Relaxed structures: MoSSe on MoTe2

In the stack, the two sheets are strained by up to about 3% to share a cell.

The stack (Mo16S9Se9Te14), relaxed in r2SCAN+rVV10:
48
Lattice="9.5474 0 0 -4.7737 8.2683 0 0 0 24.5494" pbc="T T F"
Te 4.092 0.787 7.022
Te 0.682 1.969 7.022
Te 6.82 3.15 7.022
Te 3.41 4.331 7.022
Te 0 5.512 7.023
Te -3.41 6.694 7.022
Te 2.728 7.875 7.022
Mo 6.137 1.182 8.795
Mo 2.73 2.362 8.795
Mo -0.682 3.545 8.796
Mo 5.455 4.724 8.794
Mo 2.046 5.905 8.796
Mo -1.364 7.086 8.797
Mo 4.773 8.267 8.796
Te 4.092 0.786 10.572
Te 0.686 1.969 10.563
Te 6.819 3.154 10.57
Te 3.411 4.331 10.572
Te 0.002 5.513 10.573
Te -3.412 6.688 10.569
Te 2.723 7.877 10.568
Se 0.307 2.008 14.321
Se 3.49 2.01 14.31
Se 6.675 2.002 14.312
Se -1.283 4.763 14.31
Se 1.898 4.764 14.31
Se 5.085 4.765 14.307
Se -2.869 7.524 14.315
Se 0.311 7.518 14.308
Se 3.497 7.517 14.316
Mo 0.311 0.17 16.032
Mo 3.494 0.171 16.028
Mo 6.675 0.168 16.029
Mo -1.283 2.926 16.03
Mo 1.901 2.927 16.029
Mo 5.084 2.926 16.026
Mo -2.872 5.683 16.027
Mo 0.309 5.682 16.027
Mo 3.493 5.681 16.028
S 0.311 2.007 17.571
S 3.493 2.008 17.569
S 6.673 2.008 17.57
S -1.282 4.764 17.569
S 1.901 4.765 17.569
S 5.084 4.762 17.569
S -2.872 7.52 17.57
S 0.31 7.519 17.569
S 3.492 7.519 17.57
